Relaxed point defects in Ag2CdGeSeTe3 (P1)

Each is one defect in a periodic cell, named by the atoms that it adds and removes. Nearby atoms may have rearranged, and its site needn't be the most stable one. Unless it was free, the lattice is the bulk crystal's, which may come from another functional.

Ag in place of one Te atom (Ag13Cd6Ge6Se6Te17, charge +1), loosely relaxed in r2SCAN+rVV10:
48
Lattice="-9.4664 3.2093 6.0683 -9.4726 -3.1553 -6.1063 0.0359 -12.577 -0.0794" pbc="T T T"
Ag -9.481 -9.635 -6.085
Ag -9.556 -3.228 -6.028
Se -7.835 -14.099 -4.781
Se -7.82 -7.811 -4.786
Te -11.254 -11.219 -4.609
Te -11.142 -4.966 -4.552
Cd -13.146 -3.311 -3.591
Ag -9.204 -12.431 -3.356
Cd -6.362 -9.382 -3.215
Cd -12.69 -9.207 -3.209
Ag -9.08 -6.238 -3.145
Cd -6.398 -2.99 -3.032
Te -14.256 -10.863 -1.564
Te -10.81 -7.859 -1.625
Te -4.673 -7.891 -1.533
Te -4.519 -1.559 -1.507
Te -7.92 -11.069 -1.418
Te -8.04 -4.488 -1.371
Te -14.028 -4.497 -1.279
Ag -10.111 -0.381 -0.518
Ge -15.881 -9.476 -0.059
Ge -9.509 -9.465 -0.061
Ge -3.221 -9.532 -0.127
Ge -9.752 -2.882 -0.122
Ag -6.41 -6.327 -0.021
Ge -3.212 -3.253 -0.023
Ge -15.845 -3.138 0.029
Ag -12.462 -6.459 0.08
Ag -6.301 -0.278 0.178
Ag -12.897 0.203 0.303
Se -4.78 -10.81 1.194
Se -10.821 -11.019 1.262
Se -4.707 -4.602 1.28
Se -10.978 -4.511 1.256
Te -14.286 -8.045 1.45
Te -8.081 -7.962 1.505
Te -14.331 -1.7 1.61
Te -7.951 -1.912 1.668
Ag -12.315 -9.433 2.802
Ag -6.146 -9.344 2.865
Cd -9.493 -5.898 2.896
Ag -12.426 -3.204 2.938
Ag -5.764 -3.008 3.062
Cd -9.343 0.062 3.073
Te -11.019 -7.701 4.493
Te -7.617 -4.597 4.517
Te -11.09 -1.515 4.614
Te -7.717 1.677 4.652

Ag in place of one Te atom (Ag13Cd6Ge6Se6Te17, charge -1), loosely relaxed in r2SCAN+rVV10:
48
Lattice="-9.4664 3.2093 6.0683 -9.4726 -3.1553 -6.1063 0.0359 -12.577 -0.0794" pbc="T T T"
Ag -9.296 -3.238 -5.947
Se -7.803 -7.745 -4.945
Se -7.652 -14.17 -4.627
Te -11.186 -11.189 -4.58
Te -11.226 -4.798 -4.57
Ag -8.984 -5.945 -3.447
Cd -6.396 -9.243 -3.254
Ag -9.197 -12.621 -3.227
Cd -12.596 -9.116 -3.163
Cd -12.642 -2.786 -3.104
Cd -7.126 -3.935 -2.833
Te -4.448 -7.919 -1.668
Te -10.693 -7.609 -1.696
Te -4.926 -1.958 -1.704
Te -14.122 -10.854 -1.533
Te -7.906 -10.881 -1.505
Te -14.16 -4.565 -1.525
Te -10.783 -1.62 -1.418
Ag -8.271 -5.575 -0.841
Ge -9.514 -9.362 -0.121
Ag -0.028 -6.492 -0.064
Ge -15.767 -3.114 -0.111
Ge -15.831 -9.54 -0.014
Ge -3.208 -9.539 -0.032
Ag -12.488 -6.271 -0.012
Ge -9.47 -3.485 0.038
Ge -3.279 -3.116 -0.049
Ag -6.283 -0.205 -0.033
Ag -12.481 -0.006 0.049
Ag -5.838 -6.517 0.171
Se -4.726 -10.88 1.251
Se -10.976 -10.653 1.293
Te -8.061 -7.676 1.337
Te -14.291 -7.909 1.368
Se -4.681 -4.506 1.378
Te -14.421 -1.481 1.421
Se -11.18 -4.481 1.516
Te -8.123 -1.664 1.504
Ag -6.08 -9.133 2.727
Ag -6.184 -2.945 2.91
Ag -12.531 -2.735 2.888
Cd -9.538 0.302 2.908
Ag -12.715 -9.433 3.041
Cd -9.734 -6.02 3.059
Te -7.678 -4.737 4.507
Te -7.662 1.709 4.476
Te -11.1 -7.89 4.651
Te -11.035 -1.348 4.665

Ag in place of one Te atom (Ag13Cd6Ge6Se6Te17, charge -3), loosely relaxed in r2SCAN+rVV10:
48
Lattice="-9.4664 3.2093 6.0683 -9.4726 -3.1553 -6.1063 0.0359 -12.577 -0.0794" pbc="T T T"
Ag -9.167 -3.223 -5.77
Se -7.754 -7.728 -4.932
Se -7.351 -14.125 -4.617
Te -11.116 -11.315 -4.637
Te -11.075 -5.002 -4.51
Cd -12.401 -9.157 -3.346
Ag -9.271 -12.928 -3.207
Cd -12.559 -2.957 -3.173
Cd -6.333 -9.126 -3.115
Ag -8.646 -6.016 -3.116
Ag -9.135 -3.315 -2.883
Cd -6.494 -4.17 -2.791
Te -14.187 -10.66 -1.662
Te -10.633 -7.628 -1.668
Te -7.953 -10.955 -1.58
Te -4.97 -1.915 -1.644
Te -14.103 -4.732 -1.541
Te -5.338 -7.279 -1.279
Te -10.804 -1.819 -1.214
Ag -7.517 -5.545 -0.552
Ge -3.392 -9.418 -0.289
Ag -12.513 -12.293 -0.18
Ge -15.701 -3.2 -0.185
Ge -9.442 -9.389 -0.1
Ge -15.748 -9.319 0.017
Ag -0.101 -6.344 -0.003
Ge -3.337 -3.153 0.002
Ag -12.281 -6.205 0.083
Ag -6.24 -0.038 0.057
Ge -9.293 -3.678 0.271
Te -14.159 -1.636 1.22
Se -4.632 -10.926 1.344
Se -10.896 -10.754 1.279
Se -4.687 -4.663 1.279
Te -7.983 -7.779 1.37
Te -14.161 -7.787 1.501
Te -8.01 -1.693 1.552
Se -11.005 -4.602 1.793
Ag -6.105 -9.301 2.804
Ag -6.128 -3.196 2.917
Ag -12.638 -9.59 3.023
Cd -9.532 0.186 2.987
Ag -12.833 -3.208 3.13
Cd -9.654 -6.44 3.198
Te -7.791 -4.706 4.561
Te -11.216 -1.431 4.572
Te -7.698 1.654 4.56
Te -11.082 -8.152 4.81

Ag in place of one Cd atom (Ag13Cd5Ge6Se6Te18, charge -1), relaxed in r2SCAN+rVV10:
48
Lattice="-9.4664 3.2093 6.0683 -9.4726 -3.1553 -6.1063 0.0359 -12.577 -0.0794" pbc="T T T"
Ag -9.498 -9.602 -6.087
Ag -9.492 -3.274 -6.025
Se -7.823 -14.105 -4.802
Se -7.849 -7.809 -4.793
Te -11.219 -11.174 -4.573
Te -11.202 -4.9 -4.539
Ag -9.191 -12.529 -3.267
Ag -9.186 -6.234 -3.179
Cd -12.708 -9.214 -3.144
Cd -6.347 -9.231 -3.138
Cd -12.667 -2.931 -3.116
Ag -6.35 -2.919 -3.102
Te -10.858 -7.815 -1.559
Te -14.226 -10.889 -1.464
Te -7.907 -10.912 -1.482
Te -4.537 -7.806 -1.543
Te -14.235 -4.605 -1.474
Te -7.885 -4.559 -1.487
Te -4.581 -1.568 -1.531
Te -10.868 -1.524 -1.504
Ge -15.913 -9.485 -0.037
Ge -9.558 -9.496 -0.042
Ge -3.245 -9.495 -0.031
Ag -12.676 -6.411 0.004
Ag -6.4 -6.403 -0.028
Ge -9.566 -3.253 -0.03
Ge -15.847 -3.176 0.006
Ge -3.264 -3.177 -0.009
Ag -6.352 -0.156 0.038
Ag -12.7 -0.165 0.07
Se -10.998 -10.91 1.254
Se -4.675 -10.922 1.264
Se -11.031 -4.623 1.302
Se -4.692 -4.631 1.279
Te -14.372 -8.012 1.508
Te -8.054 -8.019 1.52
Te -8.088 -1.739 1.536
Te -14.444 -1.681 1.596
Ag -6.042 -3.054 2.848
Ag -12.378 -3.002 2.837
Ag -12.351 -9.361 2.868
Ag -6.021 -9.352 2.856
Cd -9.515 -6.036 2.946
Cd -9.521 0.232 2.981
Te -7.682 -4.627 4.52
Te -11.062 -7.708 4.605
Te -11.079 -1.423 4.646
Te -7.704 1.636 4.583

Cd in place of one Se atom (Ag12Cd7Ge6Se5Te18, charge +2), relaxed in r2SCAN+rVV10:
48
Lattice="-9.4664 3.2093 6.0683 -9.4726 -3.1553 -6.1063 0.0359 -12.577 -0.0794" pbc="T T T"
Cd -8.236 -14.215 -4.839
Te -11.081 -11.147 -4.715
Se -7.832 -7.799 -4.748
Te -11.268 -4.98 -4.478
Cd -6.299 -9.277 -3.153
Cd -12.589 -9.23 -3.238
Ag -9.223 -6.309 -3.175
Cd -12.779 -3.015 -3.13
Ag -9.489 -12.437 -2.973
Cd -6.469 -3.046 -2.957
Te -4.549 -1.552 -1.567
Te -7.842 -10.929 -1.464
Te -14.16 -10.827 -1.496
Te -4.497 -7.854 -1.547
Te -10.858 -7.842 -1.541
Te -10.965 -1.649 -1.496
Te -7.962 -4.74 -1.357
Te -14.274 -4.644 -1.396
Ge -15.857 -9.399 -0.12
Ag -18.843 -6.309 -0.119
Ag -0.269 -0.473 -0.133
Ge -9.504 -9.495 -0.034
Ge -3.19 -9.541 -0.041
Ag -12.54 -6.326 0.018
Ge -15.883 -3.161 0.027
Ge -9.543 -3.219 0.046
Ge -3.265 -3.24 -0.016
Ag -12.651 -0.054 0.04
Ag -6.279 -0.148 0.042
Ag -6.285 -6.498 0.073
Se -10.966 -10.877 1.258
Se -4.658 -10.911 1.266
Se -4.697 -4.639 1.3
Te -14.31 -7.95 1.408
Se -11.023 -4.561 1.36
Te -8.067 -1.651 1.533
Te -14.396 -1.603 1.538
Te -8.026 -8.038 1.558
Ag -12.35 -9.284 2.82
Ag -6.025 -2.957 2.777
Ag -5.933 -9.288 2.857
Cd -9.465 -6.014 2.916
Ag -12.426 -2.973 2.887
Cd -9.531 0.3 3.018
Te -7.624 -4.558 4.426
Te -10.952 -7.74 4.626
Te -11.063 -1.412 4.628
Te -7.644 1.705 4.577

Cd in place of one Se atom (Ag12Cd7Ge6Se5Te18, charge -2), relaxed in r2SCAN+rVV10:
48
Lattice="-9.4664 3.2093 6.0683 -9.4726 -3.1553 -6.1063 0.0359 -12.577 -0.0794" pbc="T T T"
Cd -8.747 -13.881 -5.355
Te -10.532 -10.961 -4.714
Se -7.814 -7.685 -4.74
Te -11.343 -5.023 -4.495
Cd -12.316 -9.338 -3.291
Cd -6.269 -9.276 -3.231
Ag -9.21 -6.214 -3.089
Cd -12.848 -3.017 -3.053
Ag -9.178 -12.646 -2.952
Cd -7.325 -2.166 -2.962
Te -4.53 -1.786 -1.793
Te -14.028 -10.935 -1.714
Te -4.452 -7.837 -1.71
Te -7.764 -10.889 -1.388
Te -10.875 -7.756 -1.445
Te -7.885 -4.523 -1.409
Te -11.056 -1.571 -1.405
Te -14.289 -4.627 -1.228
Ge -15.918 -9.641 -0.345
Ag -18.442 -6.22 -0.304
Ag -0.488 -0.549 -0.319
Ag -6.229 -6.474 -0.109
Ge -3.252 -3.331 -0.09
Ag -6.281 -0.516 -0.118
Ge -9.47 -9.457 -0.035
Ge -9.664 -3.281 0.044
Ge -15.834 -2.998 0.127
Ag -12.717 -6.514 0.232
Ag -12.789 -0.127 0.2
Ge -3.378 -9.377 0.393
Se -4.932 -11.33 1.286
Se -10.963 -10.826 1.262
Se -4.59 -4.721 1.309
Se -11.168 -4.537 1.436
Te -14.468 -8.255 1.506
Te -7.994 -7.922 1.498
Te -8.144 -1.7 1.485
Te -14.783 -1.233 1.746
Ag -5.834 -2.794 2.64
Ag -5.965 -9.407 2.698
Ag -12.655 -2.689 2.68
Cd -9.497 -5.951 2.942
Ag -12.208 -9.279 3.023
Cd -9.52 0.286 2.986
Te -7.385 -4.586 4.167
Te -11.018 -1.506 4.564
Te -7.701 1.725 4.581
Te -11.004 -7.525 4.799

Cd in place of one Se atom (Ag12Cd7Ge6Se5Te18, charge -4), loosely relaxed in r2SCAN+rVV10:
48
Lattice="-9.4664 3.2093 6.0683 -9.4726 -3.1553 -6.1063 0.0359 -12.577 -0.0794" pbc="T T T"
Cd -9.226 -13.429 -5.502
Se -7.858 -7.758 -4.811
Te -10.714 -10.878 -4.721
Te -11.044 -5.041 -4.231
Cd -7.455 -1.978 -3.571
Cd -6.28 -9.303 -3.278
Cd -12.478 -9.284 -3.191
Cd -12.645 -3.074 -3.082
Ag -9.42 -12.591 -2.902
Ag -8.922 -6.308 -2.903
Te -5.003 -1.776 -2.161
Te -4.469 -7.76 -1.853
Te -13.881 -11.102 -1.59
Te -7.731 -10.968 -1.46
Te -10.732 -7.828 -1.493
Te -7.732 -4.336 -1.488
Te -14.301 -4.615 -1.353
Te -11.033 -1.604 -1.239
Ag -6.18 -6.35 -0.219
Ag -6.13 -0.413 -0.092
Ge -9.372 -9.51 -0.023
Ag -12.328 -6.131 0.013
Ge -3.403 -3.005 0.04
Ag -0.236 -0.4 0.036
Ge -15.601 -9.853 0.077
Ge -9.458 -3.248 0.097
Ge -15.86 -3.075 0.059
Ge -3.39 -9.403 0.198
Ag -12.714 -0.235 0.469
Te -14.201 -7.825 1.18
Se -10.849 -10.852 1.313
Se -4.823 -11.305 1.384
Te -7.856 -7.907 1.413
Se -4.651 -4.755 1.414
Se -10.984 -4.435 1.537
Te -7.957 -1.695 1.56
Te -14.958 -1.257 1.694
Ag -12.691 -2.548 2.536
Ag -12.601 -9.462 2.74
Ag -5.978 -9.434 2.806
Cd -9.581 -6.237 2.955
Ag -6.068 -3.198 2.979
Cd -9.548 0.12 3.056
Te -7.592 -5.014 4.536
Te -11.232 -7.836 4.622
Te -11.204 -1.45 4.611
Te -7.759 1.665 4.567
Ag -9.153 -3.026 5.686

Cd in place of one Se atom (Ag12Cd7Ge6Se5Te18, charge +1, atomic moments summing to 0.7 μB), relaxed in r2SCAN+rVV10:
48
Lattice="-9.4664 3.2093 6.0683 -9.4726 -3.1553 -6.1063 0.0359 -12.577 -0.0794" pbc="T T T"
Cd -8.275 -14.22 -4.787
Te -11.062 -11.145 -4.734
Se -7.829 -7.786 -4.749
Te -11.292 -4.993 -4.484
Cd -12.587 -9.266 -3.211
Cd -6.276 -9.271 -3.178
Ag -9.211 -6.276 -3.174
Cd -12.767 -2.996 -3.138
Cd -6.554 -3.044 -2.976
Ag -9.512 -12.438 -2.947
Te -4.559 -1.591 -1.601
Te -7.849 -10.9 -1.48
Te -14.175 -10.825 -1.494
Te -10.844 -7.84 -1.55
Te -4.492 -7.846 -1.545
Te -10.983 -1.646 -1.452
Te -14.256 -4.626 -1.405
Te -7.949 -4.756 -1.304
Ge -15.924 -9.421 -0.094
Ag -18.811 -6.298 -0.139
Ag -0.259 -0.469 -0.108
Ge -9.521 -9.496 -0.033
Ge -3.177 -9.535 -0.048
Ag -12.544 -6.339 0.021
Ge -3.279 -3.256 -0.032
Ge -15.88 -3.16 0.012
Ag -6.272 -0.14 -0.009
Ag -6.279 -6.534 0.109
Ge -9.541 -3.218 0.059
Ag -12.677 -0.046 0.056
Se -4.653 -10.914 1.241
Se -10.975 -10.885 1.264
Se -4.679 -4.665 1.299
Te -14.301 -7.966 1.418
Se -11.019 -4.565 1.369
Te -14.429 -1.606 1.549
Te -8.05 -1.635 1.51
Te -8.051 -8.057 1.581
Ag -5.986 -2.944 2.75
Ag -12.333 -9.28 2.841
Ag -5.917 -9.288 2.834
Cd -9.442 -5.987 2.935
Ag -12.431 -2.961 2.87
Cd -9.517 0.295 3.008
Te -7.587 -4.535 4.395
Te -10.932 -7.732 4.63
Te -11.055 -1.413 4.618
Te -7.643 1.71 4.571

Cd in place of one Se atom (Ag12Cd7Ge6Se5Te18, charge -3, atomic moments summing to 0.7 μB), relaxed in r2SCAN+rVV10:
48
Lattice="-9.4664 3.2093 6.0683 -9.4726 -3.1553 -6.1063 0.0359 -12.577 -0.0794" pbc="T T T"
Cd -9.14 -13.466 -5.544
Se -7.846 -7.741 -4.766
Te -10.813 -10.905 -4.743
Te -11.226 -5.038 -4.365
Cd -7.411 -1.95 -3.448
Cd -12.504 -9.262 -3.195
Cd -6.253 -9.253 -3.213
Ag -9.401 -12.568 -2.992
Ag -9.048 -6.222 -3.005
Cd -12.734 -3.062 -3.035
Te -4.836 -1.777 -2.004
Te -4.443 -7.716 -1.811
Te -13.888 -11.073 -1.588
Te -7.774 -4.337 -1.556
Te -7.759 -10.958 -1.496
Te -10.753 -7.812 -1.508
Te -14.307 -4.636 -1.279
Te -11.02 -1.594 -1.312
Ag -6.229 -6.338 -0.234
Ag -0.331 -0.456 -0.075
Ag -6.194 -0.371 -0.103
Ge -9.386 -9.509 -0.05
Ge -3.394 -3.181 -0.03
Ge -15.582 -9.867 0.122
Ag -12.361 -6.202 0.054
Ge -9.481 -3.236 0.058
Ge -15.844 -3.056 0.12
Ge -3.413 -9.46 0.186
Ag -12.72 -0.275 0.393
Se -10.832 -10.906 1.268
Te -14.189 -7.877 1.312
Se -4.887 -11.297 1.418
Te -7.861 -7.916 1.387
Se -4.714 -4.725 1.401
Se -10.978 -4.452 1.499
Te -7.972 -1.706 1.54
Te -14.889 -1.257 1.751
Ag -12.62 -2.582 2.545
Ag -12.474 -9.483 2.752
Ag -5.987 -9.393 2.817
Cd -9.509 -6.179 2.91
Ag -6.088 -3.144 3
Cd -9.488 0.167 3.053
Te -11.158 -7.786 4.581
Te -7.569 -5 4.582
Te -11.126 -1.47 4.599
Te -7.725 1.68 4.615
Ag -9.129 -3.062 5.807

Cd in place of one Te atom (Ag12Cd7Ge6Se6Te17, charge +2), relaxed in r2SCAN+rVV10:
48
Lattice="-9.4664 3.2093 6.0683 -9.4726 -3.1553 -6.1063 0.0359 -12.577 -0.0794" pbc="T T T"
Ag -9.465 -9.596 -6.089
Ag -9.515 -3.286 -6.03
Se -7.822 -14.129 -4.783
Se -7.799 -7.797 -4.8
Te -11.249 -11.161 -4.603
Te -11.176 -4.896 -4.504
Ag -9.227 -12.459 -3.411
Cd -6.402 -9.379 -3.178
Ag -9.145 -6.239 -3.214
Cd -12.745 -2.922 -3.236
Cd -12.693 -9.177 -3.135
Cd -6.341 -3.005 -3.041
Te -14.322 -10.884 -1.625
Te -4.621 -7.888 -1.582
Te -10.822 -7.83 -1.595
Te -7.971 -11.072 -1.476
Te -4.547 -1.534 -1.471
Cd -11.013 -1.209 -1.479
Te -7.956 -4.611 -1.4
Te -14.143 -4.523 -1.434
Ge -9.575 -9.538 -0.077
Ge -3.219 -9.512 -0.1
Ge -15.868 -9.477 -0.046
Ag -12.583 -6.386 -0.013
Ag -6.342 -6.432 -0.01
Ge -3.239 -3.212 0.022
Ge -15.847 -3.135 -0.013
Ge -9.561 -3.118 0.001
Ag -12.843 -12.372 0.121
Ag -6.351 -0.158 0.111
Se -4.694 -10.857 1.233
Se -10.926 -11.004 1.274
Se -10.976 -4.58 1.28
Se -4.711 -4.638 1.279
Te -14.298 -8.016 1.445
Te -8.11 -7.992 1.451
Te -14.283 -1.704 1.54
Te -7.984 -1.792 1.613
Ag -12.356 -9.423 2.802
Ag -6.162 -9.369 2.751
Ag -12.375 -3.159 2.922
Cd -9.521 -6.03 2.964
Ag -5.893 -3.08 2.96
Cd -9.469 0.129 3.052
Te -7.668 -4.631 4.518
Te -11.058 -7.759 4.556
Te -7.72 1.67 4.583
Te -11.104 -1.481 4.662

Cd in place of one Te atom (Ag12Cd7Ge6Se6Te17, charge -2), relaxed in r2SCAN+rVV10:
48
Lattice="-9.4664 3.2093 6.0683 -9.4726 -3.1553 -6.1063 0.0359 -12.577 -0.0794" pbc="T T T"
Ag -9.458 -9.584 -6.03
Se -8.124 -14.259 -5.004
Se -7.814 -7.814 -4.641
Te -11.303 -5.047 -4.569
Te -11.142 -11.245 -4.503
Cd -5.64 -9.036 -3.615
Cd -6.531 -2.891 -3.272
Ag -9.016 -12.589 -3.177
Cd -12.554 -3.038 -3.093
Cd -12.665 -9.389 -2.966
Ag -9.387 -6.351 -3.018
Te -4.847 -13.595 -2.119
Te -7.837 -10.564 -1.78
Te -14.355 -11.061 -1.476
Te -7.898 -4.62 -1.458
Te -10.855 -1.479 -1.475
Te -4.582 -7.704 -1.357
Te -14.249 -4.566 -1.354
Te -11.167 -7.728 -1.26
Ag -6.523 -12.436 -0.196
Ge -9.544 -9.451 -0.119
Ge -3.626 -3.219 -0.071
Ag -0.371 -0.293 -0.11
Ge -3.261 -9.46 0.028
Ge -15.977 -3.151 0.03
Ge -9.504 -3.162 -0.011
Ge -15.902 -9.575 0.104
Ag -12.8 -0.222 0.068
Ag -6.428 -6.313 0.225
Ag -13.133 -6.457 0.463
Se -10.884 -11.024 1.154
Se -4.601 -11.047 1.238
Se -10.979 -4.584 1.234
Te -7.89 -1.688 1.459
Te -8.086 -8.073 1.568
Se -4.677 -4.803 1.555
Te -14.427 -1.789 1.664
Cd -14.337 -8.433 1.924
Ag -6.021 -9.5 2.743
Cd -9.392 -5.901 2.872
Ag -11.822 -9.568 3.018
Ag -12.27 -3.113 2.967
Ag -6.012 -3.079 2.974
Cd -9.517 0.056 2.997
Te -11.045 -7.52 4.548
Te -7.647 -4.683 4.623
Te -7.779 1.64 4.558
Te -11.087 -1.435 4.737

Cd in place of one Te atom (Ag12Cd7Ge6Se6Te17, charge -4), loosely relaxed in r2SCAN+rVV10:
48
Lattice="-9.4664 3.2093 6.0683 -9.4726 -3.1553 -6.1063 0.0359 -12.577 -0.0794" pbc="T T T"
Ag -9.382 -9.618 -5.914
Se -8.096 -14.419 -5.059
Te -11.341 -5.034 -4.675
Se -7.757 -7.733 -4.616
Te -11.148 -11.199 -4.386
Ag -9.003 -12.731 -3.289
Cd -6.48 -2.883 -3.227
Cd -12.58 -3.057 -3.122
Ag -9.48 -6.342 -3.005
Cd -12.679 -9.347 -2.823
Te -7.509 -10.691 -2.274
Te -4.626 -1.2 -2.024
Te -10.844 -1.472 -1.488
Te -14.346 -11.124 -1.429
Te -7.892 -4.634 -1.433
Te -4.634 -7.654 -1.316
Te -14.178 -4.626 -1.296
Te -11.197 -7.677 -1.187
Ag -6.428 -12.459 -0.421
Ge -9.593 -9.728 -0.284
Ge -3.697 -3.362 -0.044
Ge -15.933 -3.133 -0.011
Ge -9.451 -3.109 0.003
Ge -15.899 -9.648 0.131
Ge -3.257 -9.361 0.076
Ag -12.666 -0.135 0.193
Ag -6.527 -6.379 0.369
Ag -13.065 -6.633 0.617
Se -4.604 -11.001 1.224
Se -10.922 -4.536 1.248
Se -11.075 -10.965 1.411
Te -7.889 -1.525 1.42
Te -8.253 -8.181 1.538
Te -14.39 -1.775 1.627
Se -4.783 -4.866 1.687
Cd -14.655 -8.439 2.104
Cd -14.984 -5.742 2.388
Ag -6.051 -9.366 2.641
Ag -12.031 -9.005 2.771
Cd -9.278 -5.896 2.812
Ag -12.271 -3.124 2.985
Ag -6.091 -2.995 2.977
Cd -9.662 0.076 3.049
Te -7.741 1.615 4.469
Te -10.984 -7.379 4.62
Te -7.623 -4.685 4.679
Te -11.058 -1.533 4.83
Ag -9.897 2.861 5.743

Cd in place of one Te atom (Ag12Cd7Ge6Se6Te17, charge +1, atomic moments summing to 0.6 μB), relaxed in r2SCAN+rVV10:
48
Lattice="-9.4664 3.2093 6.0683 -9.4726 -3.1553 -6.1063 0.0359 -12.577 -0.0794" pbc="T T T"
Ag -9.468 -9.563 -6.114
Ag -9.529 -3.313 -5.995
Se -7.827 -14.131 -4.775
Se -7.792 -7.808 -4.796
Te -11.259 -11.138 -4.651
Te -11.21 -4.894 -4.46
Ag -9.262 -12.458 -3.427
Cd -6.404 -9.386 -3.159
Cd -12.7 -9.18 -3.157
Ag -9.132 -6.239 -3.21
Cd -12.723 -2.823 -3.209
Cd -6.347 -3.021 -3.037
Te -14.328 -10.869 -1.618
Te -4.618 -7.89 -1.585
Te -10.83 -7.835 -1.599
Te -7.991 -11.083 -1.488
Te -4.539 -1.533 -1.495
Cd -11.063 -1.24 -1.521
Te -7.966 -4.599 -1.391
Te -14.103 -4.52 -1.432
Ge -9.575 -9.536 -0.082
Ge -3.235 -9.523 -0.108
Ge -15.887 -9.473 -0.045
Ag -12.564 -6.386 0.02
Ag -6.349 -6.422 -0.017
Ge -15.825 -3.162 -0.016
Ge -3.236 -3.192 0.029
Ge -9.608 -3.075 -0.002
Ag -12.836 -12.372 0.114
Ag -6.368 -0.197 0.085
Se -4.728 -10.883 1.181
Se -10.917 -11.006 1.271
Se -10.962 -4.606 1.318
Se -4.712 -4.625 1.271
Te -14.305 -8.018 1.447
Te -8.094 -8.023 1.453
Te -14.282 -1.703 1.534
Te -7.964 -1.809 1.636
Ag -12.333 -9.408 2.793
Ag -6.135 -9.401 2.772
Ag -12.372 -3.148 2.925
Cd -9.501 -6.049 2.958
Ag -5.877 -3.07 2.985
Cd -9.427 0.128 3.035
Te -7.667 -4.626 4.521
Te -11.043 -7.767 4.573
Te -11.106 -1.443 4.644
Te -7.71 1.661 4.615

Cd in place of one Ag atom (Ag11Cd7Ge6Se6Te18, charge +1), relaxed in r2SCAN+rVV10:
48
Lattice="-9.4664 3.2093 6.0683 -9.4726 -3.1553 -6.1063 0.0359 -12.577 -0.0794" pbc="T T T"
Ag -9.486 -9.563 -6.11
Ag -9.535 -3.322 -6.042
Se -7.828 -14.101 -4.819
Se -7.857 -7.798 -4.796
Te -11.245 -11.129 -4.625
Te -11.225 -4.92 -4.54
Cd -9.258 -12.552 -3.217
Cd -6.32 -9.198 -3.179
Ag -9.198 -6.232 -3.218
Cd -12.723 -2.979 -3.157
Cd -12.708 -9.179 -3.099
Cd -6.345 -2.975 -3.067
Te -10.846 -7.794 -1.562
Te -14.243 -10.891 -1.488
Te -7.869 -10.876 -1.46
Te -4.518 -7.825 -1.539
Te -10.946 -1.566 -1.48
Te -4.542 -1.534 -1.499
Te -14.238 -4.604 -1.442
Te -7.915 -4.635 -1.437
Ge -3.241 -9.55 -0.064
Ge -15.862 -9.432 -0.069
Ge -9.59 -9.476 -0.03
Ag -12.658 -6.406 0.003
Ag -6.345 -6.447 0.017
Ge -15.888 -3.173 -0.026
Ge -9.53 -3.207 0.011
Ge -3.257 -3.231 0.005
Ag -6.362 -0.169 0.062
Ag -12.71 -0.084 0.076
Se -10.994 -10.919 1.251
Se -4.689 -10.921 1.255
Se -11.005 -4.602 1.271
Se -4.701 -4.646 1.293
Te -14.354 -8.003 1.514
Te -8.062 -8.025 1.517
Te -14.381 -1.724 1.55
Te -8.064 -1.725 1.58
Ag -12.33 -9.348 2.833
Ag -6.027 -9.345 2.829
Cd -9.51 -6.027 2.925
Ag -6.018 -3.06 2.873
Ag -12.346 -3.049 2.865
Cd -9.523 0.26 3.002
Te -7.688 -4.618 4.52
Te -11.034 -7.726 4.583
Te -11.08 -1.421 4.626
Te -7.702 1.675 4.577

Cd in place of one Ge atom (Ag12Cd7Ge5Se6Te18, charge -2), relaxed in r2SCAN+rVV10:
48
Lattice="-9.4664 3.2093 6.0683 -9.4726 -3.1553 -6.1063 0.0359 -12.577 -0.0794" pbc="T T T"
Ag -9.504 -3.414 -5.933
Se -7.818 -7.803 -4.761
Te -11.108 -11.146 -4.653
Se -8.02 -14.275 -4.627
Te -11.27 -4.948 -4.505
Ag -9.247 -12.541 -3.173
Cd -6.202 -9.214 -3.158
Ag -9.183 -6.233 -3.195
Cd -12.672 -9.336 -3.141
Cd -12.699 -2.927 -3.102
Cd -6.461 -2.994 -3.03
Te -14.186 -11.011 -1.589
Te -10.864 -7.819 -1.591
Te -4.518 -1.565 -1.585
Te -7.914 -10.821 -1.549
Te -14.26 -4.604 -1.474
Te -10.912 -1.546 -1.468
Te -4.521 -7.777 -1.44
Te -7.904 -4.714 -1.326
Ag -6.34 -0.084 -0.139
Cd -15.977 -9.534 -0.031
Ge -9.569 -9.478 -0.05
Ge -3.151 -9.506 -0.04
Ag -12.645 -6.397 -0.02
Ge -15.888 -3.177 -0.024
Ge -9.56 -3.203 -0.002
Ge -3.293 -3.227 0.003
Ag -12.709 -0.111 0.048
Ag -6.344 -6.493 0.2
Se -4.618 -10.979 1.168
Se -11.02 -10.886 1.25
Se -11.05 -4.586 1.262
Se -4.683 -4.626 1.354
Te -8.056 -1.601 1.424
Te -8.123 -8.073 1.608
Te -14.264 -7.932 1.551
Te -14.414 -1.71 1.562
Ag -5.975 -9.432 2.736
Ag -6.104 -2.986 2.8
Ag -12.27 -9.236 2.876
Cd -9.527 -5.95 2.937
Ag -12.391 -3.047 2.878
Cd -9.536 0.266 2.958
Te -7.742 -4.529 4.402
Te -11.093 -1.395 4.614
Te -7.706 1.655 4.556
Te -10.928 -7.709 4.66
Ag -9.444 -3.146 6.002
